Relaxed crystal structures

Nb3Se2 (I4/mmm), relaxed in r2SCAN:
{"group": "I4/mmm", "cell": {"a": 3.409, "c": 17.46}, "sites": [["Nb", "2a", 0, 0, 0], ["Nb", "4e", 0, 0, 0.4097], ["Se", "4e", 0, 0, 0.1593]]}

KNb6Se8 (P-6), relaxed in r2SCAN:
{"group": "P-6", "cell": {"a": 10.156, "c": 3.503}, "sites": [["K", "1a", 0, 0, 0], ["Nb", "3j", 0.1043, 0.4837, 0], ["Nb", "3k", 0.8961, 0.508, 0.5], ["Se", "1d", "1/3", "2/3", 0.5], ["Se", "1e", "2/3", "1/3", 0], ["Se", "3j", 0.0595, 0.7131, 0], ["Se", "3k", 0.9405, 0.2759, 0.5]]}
